Relaxed structures from a DFT study of an adatom of Au on free-standing monolayer WS2 (2H) under 4% biaxial tension

They can include metastable forms and reference structures, such as a clean host or a free molecule. Learned potentials proposed many of the starting structures, and made any amorphous part.

A slab (AuS72W36, charge +2, net moment 1 μB), relaxed in r2SCAN+rVV10:
109
Lattice="19.7807 0 0 -9.8903 17.1306 0 0 0 19" pbc="T T F"
S 0.008 1.913 6.91
S 3.299 1.905 6.914
S 6.594 1.905 6.909
S 9.889 1.905 6.909
S 13.184 1.905 6.913
S 16.476 1.914 6.909
S -1.649 4.757 6.913
S 1.651 4.76 6.91
S 4.947 4.758 6.909
S 8.242 4.758 6.909
S 11.537 4.758 6.909
S 14.832 4.76 6.91
S -3.298 7.612 6.909
S 0.001 7.612 6.909
S 3.298 7.612 6.909
S 6.594 7.612 6.909
S 9.889 7.612 6.909
S 13.185 7.612 6.909
S -4.947 10.468 6.909
S -1.649 10.468 6.909
S 1.649 10.468 6.908
S 4.944 10.464 6.91
S 8.242 10.465 6.913
S 11.539 10.465 6.91
S -6.595 13.324 6.912
S -3.298 13.325 6.909
S 0 13.325 6.909
S 3.297 13.324 6.912
S 6.588 13.311 6.908
S 9.895 13.311 6.909
S -8.229 16.181 6.91
S -4.942 16.18 6.91
S -1.649 16.181 6.909
S 1.644 16.18 6.91
S 4.932 16.18 6.909
S 8.242 16.179 6.945
W 0.039 0.022 8.435
W 3.305 0 8.436
W 6.595 0.003 8.431
W 9.888 0.003 8.43
W 13.178 0 8.435
W 16.444 0.022 8.434
W -1.649 2.855 8.435
W 1.652 2.863 8.436
W 4.949 2.857 8.432
W 8.242 2.856 8.43
W 11.534 2.857 8.432
W 14.831 2.863 8.435
W 0.002 5.711 8.431
W 3.3 5.71 8.431
W 6.594 5.709 8.43
W 9.889 5.709 8.43
W 13.183 5.71 8.43
W 16.481 5.711 8.431
W -1.649 8.564 8.429
W 1.649 8.564 8.429
W 4.946 8.562 8.43
W 8.242 8.56 8.432
W 11.537 8.562 8.43
W 14.834 8.564 8.429
W -3.298 11.421 8.429
W 0 11.421 8.428
W 3.297 11.418 8.43
W 6.589 11.412 8.435
W 9.895 11.412 8.435
W 13.186 11.418 8.431
W 8.241 14.23 8.434
W -8.242 14.275 8.435
W -4.944 14.277 8.431
W -1.649 14.277 8.429
W 1.646 14.277 8.431
W 4.945 14.275 8.434
S -3.298 7.614 9.95
S 0 7.614 9.95
S -4.945 10.468 9.95
S -1.649 10.468 9.948
S 1.648 10.468 9.95
S -3.296 13.323 9.95
S -0.001 13.323 9.95
S 8.241 16.178 9.869
S 0.008 1.915 9.958
S 3.303 1.907 9.955
S 6.596 1.905 9.952
S 9.888 1.905 9.952
S 13.18 1.907 9.954
S 16.475 1.915 9.957
S -1.649 4.761 9.952
S 1.652 4.766 9.954
S 4.948 4.76 9.952
S 8.242 4.758 9.951
S 11.536 4.76 9.952
S 14.832 4.766 9.954
S 3.297 7.613 9.95
S 6.593 7.61 9.952
S 9.89 7.61 9.952
S 13.186 7.613 9.95
S 4.94 10.462 9.953
S 8.242 10.461 9.954
S 11.543 10.462 9.953
S -6.591 13.322 9.952
S 3.294 13.322 9.951
S 6.587 13.31 9.957
S 9.896 13.31 9.957
S -8.227 16.179 9.958
S -4.937 16.178 9.954
S -1.649 16.18 9.951
S 1.64 16.178 9.953
S 4.93 16.179 9.957
Au 8.232 16.167 12.092

A slab (AuS72W36, charge +1), relaxed in r2SCAN+rVV10:
109
Lattice="19.7807 0 0 -9.8903 17.1306 0 0 0 19" pbc="T T F"
S 0 1.904 6.931
S 3.313 1.904 6.912
S 6.6 1.904 6.917
S 9.891 1.905 6.916
S 13.182 1.904 6.918
S 16.469 1.904 6.913
S -1.656 4.772 6.914
S 1.656 4.772 6.913
S 4.95 4.761 6.92
S 8.244 4.76 6.916
S 11.538 4.76 6.917
S 14.832 4.761 6.922
S -3.299 7.618 6.918
S 0 7.616 6.919
S 3.3 7.618 6.918
S 6.596 7.614 6.916
S 9.891 7.613 6.916
S 13.186 7.613 6.917
S -4.945 10.468 6.916
S -1.648 10.469 6.915
S 1.649 10.469 6.915
S 4.946 10.468 6.915
S 8.243 10.466 6.915
S 11.539 10.466 6.915
S -6.59 13.319 6.915
S -3.295 13.323 6.914
S 0.001 13.324 6.914
S 3.296 13.323 6.914
S 6.591 13.319 6.916
S 9.891 13.319 6.918
S -8.234 16.166 6.911
S -4.942 16.178 6.917
S -1.646 16.179 6.914
S 1.648 16.179 6.915
S 4.943 16.178 6.918
S 8.234 16.166 6.911
W 3.299 -0.001 8.438
W 6.598 0 8.438
W 9.891 0 8.438
W 13.184 0 8.439
W 16.482 -0.001 8.44
W 1.683 2.875 8.434
W 4.954 2.853 8.442
W 8.245 2.857 8.439
W 11.536 2.857 8.44
W 14.827 2.853 8.443
W 18.098 2.875 8.434
W -3.299 5.718 8.444
W 0.001 5.713 8.441
W 3.3 5.719 8.442
W 6.598 5.712 8.441
W 9.891 5.711 8.44
W 13.184 5.712 8.442
W -4.948 8.567 8.44
W -1.65 8.569 8.44
W 1.651 8.569 8.44
W 4.949 8.567 8.439
W 8.243 8.565 8.439
W 11.539 8.565 8.439
W -6.593 11.417 8.438
W -3.296 11.42 8.438
W 0.001 11.421 8.438
W 3.297 11.42 8.438
W 6.594 11.417 8.438
W 9.891 11.417 8.439
W -8.236 14.269 8.44
W -4.943 14.272 8.437
W -1.648 14.275 8.437
W 1.649 14.275 8.437
W 4.944 14.272 8.438
W 8.237 14.269 8.44
W 9.891 17.091 8.432
S 0.001 1.903 9.859
S 3.309 1.904 9.96
S 6.602 1.902 9.962
S 9.891 1.903 9.962
S 13.179 1.901 9.963
S 16.473 1.903 9.961
S -1.654 4.768 9.962
S 1.656 4.768 9.961
S 4.951 4.761 9.962
S 8.245 4.76 9.963
S 11.537 4.76 9.964
S 14.831 4.761 9.964
S -3.299 7.622 9.964
S 0.001 7.618 9.962
S 3.301 7.622 9.963
S 6.596 7.615 9.963
S 9.891 7.614 9.962
S 13.185 7.615 9.964
S -4.945 10.469 9.962
S -1.648 10.472 9.962
S 1.649 10.472 9.961
S 4.946 10.469 9.961
S 8.242 10.467 9.962
S 11.539 10.467 9.962
S -6.588 13.318 9.961
S -3.294 13.323 9.96
S 0 13.324 9.96
S 3.295 13.323 9.961
S 6.589 13.317 9.961
S 9.891 13.318 9.96
S -8.236 16.168 9.959
S -4.941 16.176 9.959
S -1.646 16.177 9.961
S 1.647 16.177 9.961
S 4.942 16.176 9.96
S 8.237 16.168 9.96
Au 0.002 1.902 12.089

A slab (AuS72W36, charge +1), relaxed in r2SCAN+rVV10:
109
Lattice="19.7807 0 0 -9.8903 17.1306 0 0 0 19" pbc="T T F"
S 0.012 1.913 7.062
S 3.302 1.906 7.072
S 6.595 1.905 7.07
S 9.888 1.906 7.072
S 13.183 1.912 7.075
S 16.472 1.921 7.071
S -1.648 4.768 7.07
S 1.653 4.762 7.072
S 4.948 4.76 7.071
S 8.242 4.76 7.072
S 11.536 4.761 7.076
S 14.829 4.761 7.079
S -3.298 7.614 7.073
S 0.001 7.617 7.07
S 3.299 7.614 7.071
S 6.595 7.613 7.073
S 9.889 7.613 7.074
S 13.185 7.614 7.075
S -4.946 10.468 7.071
S -1.649 10.469 7.069
S 1.649 10.468 7.069
S 4.946 10.466 7.073
S 8.243 10.465 7.077
S 11.538 10.466 7.075
S -6.594 13.322 7.073
S -3.296 13.323 7.068
S -0.001 13.323 7.067
S 3.296 13.321 7.069
S 6.598 13.315 7.075
S 9.889 13.315 7.079
S -8.232 16.175 7.068
S -4.942 16.178 7.07
S -1.648 16.18 7.068
S 1.645 16.18 7.069
S 4.932 16.171 7.056
S 8.249 16.16 7.072
W 0.015 0.008 8.583
W 3.302 -0.002 8.593
W 6.596 0.001 8.592
W 9.888 0.001 8.592
W -1.638 2.863 8.587
W 1.657 2.86 8.596
W 4.949 2.857 8.594
W 8.241 2.856 8.594
W 11.533 2.856 8.598
W 14.819 2.866 8.608
W -3.296 5.713 8.598
W 0.001 5.715 8.594
W 3.3 5.713 8.594
W 6.594 5.71 8.595
W 9.889 5.711 8.598
W 13.184 5.715 8.6
W -4.946 8.567 8.596
W -1.648 8.568 8.593
W 1.65 8.566 8.592
W 4.946 8.563 8.595
W 8.242 8.563 8.598
W 11.537 8.564 8.597
W -6.593 11.419 8.596
W -3.296 11.421 8.592
W 0 11.421 8.591
W 3.296 11.418 8.592
W 6.591 11.414 8.599
W 9.893 11.414 8.601
W -8.239 14.275 8.597
W -4.943 14.275 8.592
W -1.648 14.275 8.59
W 1.647 14.275 8.59
W 4.942 14.275 8.591
W 8.243 14.252 8.609
W 3.295 17.129 8.591
W 6.58 17.127 8.561
S 0.001 1.904 10.104
S 3.305 1.903 10.114
S 6.595 1.903 10.116
S 9.885 1.902 10.117
S 13.174 1.899 10.117
S 16.505 1.893 10.095
S -1.644 4.764 10.115
S 1.652 4.766 10.115
S 4.947 4.76 10.117
S 8.24 4.758 10.119
S 11.534 4.76 10.121
S 14.832 4.771 10.121
S -3.295 7.618 10.117
S 0.001 7.619 10.115
S 3.297 7.615 10.116
S 6.593 7.612 10.119
S 9.889 7.612 10.121
S 13.186 7.618 10.12
S -4.943 10.47 10.117
S -1.647 10.471 10.115
S 1.647 10.469 10.114
S 4.94 10.464 10.117
S 8.241 10.463 10.122
S 11.543 10.465 10.12
S -6.588 13.323 10.117
S -3.294 13.324 10.114
S 0 13.324 10.113
S 3.293 13.323 10.113
S 6.582 13.314 10.118
S 9.901 13.313 10.122
S -8.234 16.18 10.114
S -4.94 16.178 10.115
S -1.648 16.178 10.114
S 1.646 16.177 10.112
S 4.946 16.18 10.104
S 8.245 16.207 10.084
Au 17.609 0.547 11.944

A slab (AuS72W36, charge +1), relaxed in r2SCAN+rVV10:
109
Lattice="19.7807 0 0 -9.8903 17.1306 0 0 0 19" pbc="T T F"
S 0 1.912 7.175
S 3.307 1.909 7.164
S 6.597 1.906 7.163
S 9.891 1.905 7.16
S 13.184 1.906 7.163
S 16.474 1.909 7.164
S -1.653 4.761 7.164
S 1.654 4.761 7.164
S 4.95 4.76 7.164
S 8.244 4.759 7.161
S 11.537 4.759 7.161
S 14.832 4.76 7.163
S -3.298 7.614 7.159
S 0 7.613 7.16
S 3.299 7.614 7.159
S 6.596 7.612 7.161
S 9.891 7.611 7.161
S 13.185 7.612 7.16
S -4.945 10.466 7.159
S -1.648 10.468 7.157
S 1.649 10.468 7.157
S 4.945 10.466 7.159
S 8.243 10.463 7.163
S 11.538 10.463 7.163
S -6.593 13.317 7.163
S -3.297 13.324 7.16
S 0 13.323 7.157
S 3.298 13.324 7.16
S 6.594 13.318 7.164
S 9.89 13.312 7.164
S -8.234 16.174 7.175
S -4.94 16.181 7.163
S -1.646 16.179 7.159
S 1.647 16.179 7.159
S 4.941 16.181 7.163
S 8.235 16.174 7.175
W 0 -0.001 8.668
W 3.316 0.007 8.692
W 6.6 0 8.685
W 9.891 0.001 8.682
W 13.181 0 8.685
W 16.466 0.007 8.692
W 1.665 2.867 8.692
W 4.953 2.859 8.69
W 8.245 2.857 8.685
W 11.536 2.857 8.685
W 14.828 2.859 8.689
W 18.117 2.867 8.692
W -3.3 5.715 8.685
W 0 5.713 8.686
W 3.301 5.715 8.685
W 6.597 5.711 8.685
W 9.891 5.71 8.685
W 13.184 5.711 8.685
W -4.946 8.564 8.682
W -1.649 8.566 8.681
W 1.65 8.566 8.681
W 4.947 8.564 8.683
W 8.243 8.561 8.685
W 11.539 8.561 8.685
W -6.59 11.414 8.684
W -3.296 11.419 8.681
W 0 11.42 8.68
W 3.297 11.419 8.681
W 6.591 11.414 8.685
W 9.891 11.411 8.689
W -4.942 14.274 8.685
W -1.646 14.275 8.681
W 1.647 14.275 8.681
W 4.943 14.274 8.685
W 8.24 14.256 8.692
W 11.541 14.255 8.692
S 0 1.942 10.203
S 3.309 1.909 10.209
S 6.602 1.904 10.209
S 9.891 1.903 10.207
S 13.179 1.904 10.208
S 16.473 1.91 10.208
S -1.655 4.773 10.209
S 1.655 4.774 10.21
S 4.95 4.765 10.209
S 8.244 4.759 10.209
S 11.537 4.759 10.209
S 14.831 4.765 10.208
S -3.298 7.618 10.205
S 0 7.618 10.205
S 3.298 7.618 10.206
S 6.594 7.613 10.208
S 9.891 7.611 10.209
S 13.188 7.613 10.207
S -4.941 10.465 10.205
S -1.647 10.469 10.204
S 1.648 10.469 10.204
S 4.942 10.465 10.206
S 8.239 10.461 10.209
S 11.543 10.461 10.208
S -6.583 13.31 10.209
S -3.293 13.321 10.205
S 0 13.322 10.204
S 3.293 13.321 10.205
S 6.584 13.31 10.209
S 9.891 13.31 10.208
S -8.207 16.158 10.203
S -4.928 16.176 10.209
S -1.643 16.177 10.205
S 1.644 16.177 10.205
S 4.929 16.176 10.209
S 8.209 16.159 10.204
Au 0.017 0.004 11.843

A slab (AuS72W36, net moment 1 μB), relaxed in r2SCAN+rVV10:
109
Lattice="19.7807 0 0 -9.8903 17.1306 0 0 0 19" pbc="T T F"
S 0.001 1.903 6.841
S 3.303 1.904 6.839
S 6.596 1.903 6.843
S 9.891 1.903 6.845
S 13.186 1.903 6.845
S 16.479 1.904 6.841
S -1.651 4.763 6.84
S 1.651 4.764 6.839
S 4.947 4.76 6.844
S 8.243 4.759 6.844
S 11.539 4.759 6.845
S 14.834 4.759 6.845
S -3.297 7.616 6.845
S 0 7.614 6.846
S 3.298 7.616 6.844
S 6.594 7.614 6.845
S 9.891 7.614 6.845
S 13.187 7.614 6.845
S -4.945 10.469 6.846
S -1.648 10.469 6.846
S 1.649 10.469 6.846
S 4.945 10.469 6.846
S 8.242 10.469 6.845
S 11.539 10.468 6.845
S -6.592 13.322 6.844
S -3.296 13.324 6.846
S 0.001 13.324 6.846
S 3.297 13.324 6.846
S 6.593 13.323 6.845
S 9.89 13.322 6.845
S -8.24 16.173 6.84
S -4.945 16.179 6.845
S -1.647 16.178 6.845
S 1.65 16.179 6.846
S 4.946 16.179 6.846
S 8.24 16.174 6.841
W 3.296 0.001 8.365
W 6.594 0 8.366
W 9.891 0 8.368
W 13.188 0.001 8.368
W 16.486 0.001 8.367
W 1.659 2.861 8.357
W 4.948 2.855 8.365
W 8.243 2.855 8.367
W 11.539 2.855 8.368
W 14.834 2.855 8.367
W 18.124 2.861 8.358
W -3.298 5.712 8.366
W 0.001 5.709 8.366
W 3.298 5.713 8.365
W 6.595 5.711 8.366
W 9.891 5.71 8.367
W 13.187 5.711 8.367
W -4.945 8.566 8.368
W -1.648 8.566 8.368
W 1.649 8.565 8.368
W 4.946 8.566 8.367
W 8.242 8.565 8.367
W 11.539 8.565 8.367
W -6.593 11.42 8.368
W -3.296 11.421 8.368
W 0 11.42 8.368
W 3.297 11.421 8.368
W 6.594 11.42 8.368
W 9.89 11.419 8.367
W -8.24 14.273 8.366
W -4.945 14.275 8.367
W -1.648 14.276 8.368
W 1.649 14.276 8.368
W 4.945 14.275 8.368
W 8.241 14.274 8.367
W 9.891 17.12 8.358
S 0.002 1.906 9.851
S 3.298 1.905 9.888
S 6.595 1.903 9.889
S 9.89 1.903 9.89
S 13.187 1.904 9.89
S 16.484 1.906 9.889
S -1.649 4.758 9.889
S 1.651 4.758 9.888
S 4.946 4.759 9.887
S 8.242 4.759 9.889
S 11.539 4.759 9.89
S 14.835 4.759 9.889
S -3.297 7.614 9.89
S 0.001 7.612 9.889
S 3.298 7.614 9.889
S 6.594 7.613 9.889
S 9.89 7.613 9.889
S 13.187 7.614 9.89
S -4.945 10.469 9.89
S -1.648 10.469 9.89
S 1.649 10.468 9.89
S 4.945 10.469 9.89
S 8.242 10.468 9.89
S 11.539 10.468 9.89
S -6.592 13.323 9.89
S -3.297 13.324 9.89
S 0 13.324 9.89
S 3.297 13.324 9.891
S 6.593 13.323 9.891
S 9.891 13.323 9.889
S -8.242 16.178 9.888
S -4.946 16.18 9.888
S -1.648 16.179 9.89
S 1.649 16.179 9.89
S 4.948 16.18 9.889
S 8.243 16.178 9.889
Au 0.03 1.995 12.161

A slab (AuS72W36, charge +1), relaxed in HSE06:
109
Lattice="19.7116 0 0 -9.8558 17.0708 0 0 0 19" pbc="T T F"
S 0.013 1.906 7.041
S 3.29 1.899 7.048
S 6.573 1.899 7.045
S 9.855 1.9 7.048
S 1.647 4.745 7.048
S 4.931 4.743 7.046
S 8.215 4.744 7.048
S -1.641 4.75 7.047
S -3.287 7.587 7.05
S 0.002 7.59 7.045
S 3.288 7.587 7.046
S 6.573 7.587 7.048
S -4.929 10.431 7.047
S -1.643 10.432 7.044
S 1.644 10.431 7.044
S 4.93 10.429 7.048
S -6.571 13.275 7.05
S -3.285 13.276 7.044
S 0 13.277 7.042
S 3.285 13.274 7.044
S -8.203 16.118 7.046
S -4.924 16.122 7.045
S -1.642 16.123 7.043
S 1.64 16.124 7.044
S 4.914 16.115 7.033
S 13.139 1.907 7.053
S 16.415 1.914 7.054
S 11.498 4.744 7.053
S 14.777 4.743 7.058
S 9.856 7.586 7.051
S 13.14 7.587 7.052
S 8.215 10.429 7.054
S 11.498 10.43 7.052
S 6.578 13.269 7.054
S 9.853 13.27 7.059
S 8.222 16.103 7.057
W 6.557 17.066 8.536
W 0.017 0.009 8.559
W 3.292 -0.001 8.564
W 6.573 0.001 8.562
W 9.854 0.001 8.563
W 13.138 -0.001 8.562
W 4.932 2.847 8.565
W 8.213 2.846 8.565
W 11.493 2.846 8.571
W -1.63 2.853 8.561
W 1.652 2.85 8.569
W 14.768 2.856 8.585
W -3.285 5.692 8.57
W 0.002 5.695 8.565
W 3.289 5.692 8.565
W 6.572 5.69 8.566
W 9.855 5.691 8.569
W 13.138 5.695 8.573
W -4.928 8.537 8.568
W -1.641 8.537 8.564
W 1.645 8.536 8.563
W 4.929 8.533 8.566
W 8.214 8.533 8.57
W 11.498 8.534 8.57
W -6.569 11.379 8.568
W -3.284 11.381 8.563
W 0.001 11.381 8.561
W 3.285 11.378 8.563
W 6.569 11.374 8.572
W 9.859 11.374 8.574
W -8.211 14.225 8.57
W -4.925 14.225 8.563
W -1.642 14.226 8.561
W 1.641 14.225 8.56
W 4.926 14.223 8.563
W 8.214 14.202 8.587
S 0.004 1.899 10.075
S 3.295 1.896 10.082
S 6.573 1.896 10.082
S 9.85 1.894 10.084
S 13.127 1.892 10.087
S 16.449 1.884 10.068
S -1.636 4.75 10.082
S 1.647 4.75 10.082
S 4.93 4.743 10.084
S 8.212 4.741 10.085
S 11.494 4.744 10.09
S 14.78 4.757 10.092
S -3.283 7.592 10.085
S 0.002 7.592 10.082
S 3.286 7.588 10.083
S 6.57 7.585 10.086
S 9.855 7.586 10.088
S 13.141 7.592 10.088
S -4.925 10.433 10.084
S -1.641 10.434 10.081
S 1.642 10.433 10.08
S 4.923 10.427 10.085
S 8.213 10.426 10.09
S 11.504 10.428 10.088
S -6.565 13.276 10.084
S -3.282 13.277 10.08
S 0 13.277 10.079
S 3.281 13.275 10.079
S 6.558 13.265 10.088
S 9.868 13.265 10.093
S -8.202 16.124 10.082
S -4.921 16.121 10.081
S -1.642 16.121 10.08
S 1.639 16.12 10.079
S 4.925 16.122 10.071
S 8.215 16.152 10.059
Au 17.494 0.531 11.967

A slab (AuS72W36, net moment 1 μB), relaxed in HSE06:
109
Lattice="19.7116 0 0 -9.8558 17.0708 0 0 0 19" pbc="T T F"
S 0 1.897 6.799
S 3.287 1.899 6.793
S 6.571 1.897 6.792
S 9.856 1.897 6.791
S 13.14 1.897 6.791
S 16.425 1.899 6.792
S -1.644 4.743 6.793
S 1.645 4.743 6.793
S 4.929 4.743 6.792
S 8.214 4.742 6.791
S 11.498 4.742 6.791
S 14.783 4.743 6.792
S -3.285 7.588 6.791
S 0 7.586 6.793
S 3.286 7.588 6.791
S 6.571 7.587 6.791
S 9.856 7.587 6.791
S 13.141 7.588 6.791
S -4.927 10.433 6.791
S -1.642 10.432 6.791
S 1.643 10.432 6.791
S 4.928 10.432 6.791
S 8.214 10.432 6.791
S 11.499 10.432 6.791
S -6.57 13.277 6.791
S -3.285 13.278 6.791
S 0 13.278 6.791
S 3.286 13.278 6.791
S 6.571 13.277 6.791
S 9.856 13.277 6.792
S -8.214 16.121 6.793
S -4.929 16.124 6.793
S -1.643 16.123 6.791
S 1.643 16.123 6.791
S 4.929 16.123 6.792
S 8.214 16.121 6.793
W 3.285 0.001 8.311
W 6.571 0.001 8.309
W 9.856 0 8.308
W 13.141 0 8.309
W 16.427 0.001 8.31
W 1.649 2.849 8.311
W 4.931 2.846 8.31
W 8.214 2.846 8.309
W 11.498 2.845 8.308
W 14.781 2.846 8.309
W 18.063 2.849 8.311
W -3.287 5.693 8.309
W 0 5.69 8.311
W 3.287 5.693 8.31
W 6.572 5.691 8.309
W 9.856 5.691 8.308
W 13.141 5.691 8.308
W -4.928 8.536 8.308
W -1.643 8.536 8.309
W 1.643 8.536 8.309
W 4.929 8.536 8.308
W 8.214 8.536 8.308
W 11.499 8.536 8.308
W -6.57 11.38 8.308
W -3.285 11.381 8.308
W 0 11.381 8.308
W 3.286 11.381 8.308
W 6.571 11.38 8.308
W 9.856 11.38 8.308
W -8.212 14.223 8.309
W -4.928 14.226 8.309
W -1.642 14.226 8.308
W 1.643 14.226 8.308
W 4.928 14.226 8.308
W 8.213 14.223 8.309
W 9.856 17.064 8.312
S 0.001 1.898 9.816
S 3.29 1.898 9.83
S 6.573 1.897 9.827
S 9.856 1.897 9.826
S 13.139 1.897 9.826
S 16.422 1.897 9.829
S -1.645 4.746 9.829
S 1.645 4.746 9.83
S 4.93 4.744 9.827
S 8.214 4.743 9.826
S 11.498 4.742 9.826
S 14.782 4.743 9.826
S -3.286 7.589 9.826
S 0 7.588 9.826
S 3.286 7.589 9.827
S 6.571 7.588 9.826
S 9.856 7.587 9.825
S 13.141 7.588 9.826
S -4.927 10.433 9.826
S -1.642 10.433 9.826
S 1.643 10.433 9.826
S 4.928 10.433 9.826
S 8.214 10.432 9.826
S 11.499 10.432 9.826
S -6.569 13.276 9.827
S -3.285 13.277 9.826
S 0 13.278 9.825
S 3.285 13.278 9.825
S 6.57 13.276 9.826
S 9.856 13.275 9.826
S -8.211 16.118 9.83
S -4.927 16.123 9.827
S -1.642 16.122 9.826
S 1.643 16.122 9.826
S 4.928 16.122 9.826
S 8.211 16.118 9.829
Au 0.02 1.949 12.209

A slab (AuS72W36, charge -1), relaxed in r2SCAN+rVV10:
109
Lattice="19.7807 0 0 -9.8903 17.1306 0 0 0 19" pbc="T T F"
S 4.943 4.758 6.949
S 8.243 4.756 6.949
S 11.54 4.756 6.949
S 14.837 4.756 6.947
S -3.293 7.615 6.946
S 3.295 7.615 6.947
S 6.594 7.613 6.947
S 9.891 7.612 6.948
S 13.189 7.613 6.948
S -4.942 10.47 6.949
S 4.943 10.47 6.949
S 8.242 10.469 6.947
S 11.541 10.469 6.947
S -6.59 13.325 6.948
S 6.592 13.325 6.949
S 9.892 13.324 6.947
S -8.241 16.182 6.948
S 8.241 16.18 6.947
S 0.001 1.917 6.956
S 3.289 1.909 6.962
S 6.589 1.904 6.956
S 9.891 1.902 6.954
S 13.193 1.904 6.956
S 16.494 1.909 6.964
S -1.636 4.752 6.959
S 1.638 4.752 6.956
S 0.001 7.603 6.965
S -1.645 10.465 6.955
S 1.647 10.466 6.956
S -3.295 13.325 6.953
S 0.001 13.324 6.956
S 3.296 13.325 6.953
S -4.947 16.183 6.956
S -1.649 16.18 6.955
S 1.65 16.18 6.956
S 4.948 16.183 6.956
W -0.002 0.007 8.457
W 3.292 0.003 8.477
W 6.593 0.002 8.477
W 9.89 0 8.476
W 13.189 0.002 8.477
W 16.491 0 8.477
W -1.635 2.859 8.497
W 1.64 2.861 8.495
W 4.941 2.859 8.478
W 8.242 2.856 8.474
W 11.54 2.855 8.474
W 14.84 2.86 8.478
W -3.293 5.71 8.453
W 0.004 5.697 8.497
W 3.289 5.711 8.456
W 6.596 5.71 8.468
W 9.891 5.709 8.47
W 13.189 5.708 8.468
W -4.942 8.565 8.468
W -1.651 8.56 8.477
W 1.653 8.561 8.477
W 4.946 8.566 8.468
W 8.243 8.565 8.468
W 11.54 8.565 8.468
W -6.591 11.422 8.47
W -3.295 11.42 8.473
W 0 11.42 8.477
W 3.296 11.42 8.474
W 6.593 11.421 8.47
W 9.892 11.421 8.468
W -8.24 14.274 8.467
W -4.945 14.276 8.473
W -1.648 14.277 8.476
W 1.649 14.276 8.476
W 4.946 14.277 8.474
W 8.243 14.275 8.468
S 0.001 1.922 10.034
S 3.297 1.904 10.009
S 6.592 1.906 9.997
S 9.891 1.905 9.996
S 13.19 1.906 9.997
S 16.484 1.903 10.008
S -1.628 4.747 10.035
S 1.634 4.75 10.033
S 4.939 4.766 9.991
S 8.242 4.76 9.993
S 11.541 4.76 9.993
S 14.844 4.765 9.992
S -3.298 7.605 9.992
S 0.001 7.615 10.007
S 3.301 7.608 9.994
S 6.595 7.613 9.988
S 9.892 7.614 9.99
S 13.189 7.613 9.987
S -4.944 10.467 9.992
S -1.649 10.466 9.996
S 1.65 10.467 9.996
S 4.946 10.468 9.993
S 8.244 10.469 9.989
S 11.54 10.468 9.989
S -6.594 13.324 9.993
S -3.297 13.324 9.995
S 0 13.324 9.997
S 3.298 13.324 9.995
S 6.595 13.324 9.993
S 9.892 13.324 9.988
S -8.25 16.181 9.992
S -4.948 16.18 9.996
S -1.649 16.18 9.998
S 1.649 16.18 9.998
S 4.949 16.179 9.996
S 8.25 16.179 9.994
Au -0.013 3.784 12.054

A slab (AuS72W36, charge -1, net moment 2 μB), relaxed in r2SCAN+rVV10:
109
Lattice="19.7807 0 0 -9.8903 17.1306 0 0 0 19" pbc="T T F"
S -0.002 1.899 6.838
S 3.3 1.899 6.838
S 6.594 1.903 6.843
S 9.892 1.903 6.842
S 13.187 1.903 6.843
S 16.484 1.903 6.843
S -1.654 4.759 6.838
S 1.649 4.758 6.843
S 4.952 4.759 6.838
S 8.244 4.758 6.842
S 11.539 4.758 6.842
S 14.834 4.758 6.842
S -3.298 7.614 6.842
S -0.002 7.619 6.838
S 3.3 7.619 6.838
S 6.596 7.614 6.842
S 9.892 7.614 6.842
S 13.187 7.614 6.842
S -4.945 10.47 6.842
S -1.649 10.471 6.842
S 1.649 10.469 6.843
S 4.947 10.471 6.842
S 8.243 10.47 6.842
S 11.539 10.468 6.842
S -6.593 13.324 6.842
S -3.296 13.324 6.842
S 0.001 13.325 6.842
S 3.297 13.325 6.842
S 6.594 13.324 6.842
S 9.891 13.324 6.842
S -8.241 16.177 6.843
S -4.943 16.178 6.842
S -1.648 16.179 6.842
S 1.649 16.179 6.843
S 4.946 16.179 6.843
S 8.241 16.178 6.842
W 6.594 0 8.362
W 9.891 0 8.362
W 13.188 0 8.362
W 16.484 0 8.362
W 1.649 2.841 8.355
W -1.647 2.856 8.361
W 4.945 2.856 8.361
W 8.243 2.855 8.362
W 11.539 2.855 8.362
W 14.835 2.856 8.362
W -0.012 5.717 8.354
W 3.31 5.717 8.354
W 6.597 5.71 8.361
W 9.892 5.71 8.361
W 13.187 5.71 8.362
W 16.482 5.71 8.361
W -4.945 8.566 8.361
W -1.649 8.568 8.361
W 1.649 8.564 8.361
W 4.947 8.568 8.361
W 8.244 8.566 8.361
W 11.539 8.566 8.361
W -6.593 11.421 8.362
W -3.297 11.421 8.362
W 0 11.421 8.362
W 3.298 11.421 8.362
W 6.595 11.421 8.362
W 9.891 11.421 8.362
W -8.241 14.275 8.362
W -4.944 14.275 8.362
W -1.648 14.276 8.362
W 1.649 14.276 8.362
W 4.946 14.276 8.362
W 8.242 14.275 8.362
W -6.591 17.129 8.361
W 9.889 17.129 8.361
S 1.649 4.758 9.841
S 0.001 1.901 9.882
S 3.297 1.901 9.881
S 6.593 1.904 9.88
S 9.891 1.904 9.881
S 13.187 1.904 9.881
S 16.485 1.904 9.88
S -1.65 4.76 9.881
S 4.948 4.76 9.881
S 8.244 4.759 9.881
S 11.539 4.758 9.881
S 14.835 4.759 9.881
S -3.297 7.614 9.88
S -0.001 7.615 9.881
S 3.299 7.615 9.881
S 6.595 7.614 9.88
S 9.892 7.614 9.881
S 13.187 7.614 9.881
S -4.945 10.469 9.881
S -1.649 10.47 9.881
S 1.649 10.467 9.88
S 4.947 10.47 9.881
S 8.243 10.469 9.881
S 11.539 10.468 9.881
S -6.593 13.324 9.881
S -3.296 13.324 9.881
S 0.001 13.324 9.881
S 3.297 13.324 9.881
S 6.594 13.324 9.881
S 9.891 13.324 9.881
S -8.241 16.178 9.88
S -4.943 16.178 9.881
S -1.648 16.179 9.881
S 1.649 16.179 9.881
S 4.946 16.179 9.882
S 8.241 16.178 9.882
Au 1.651 4.755 12.162
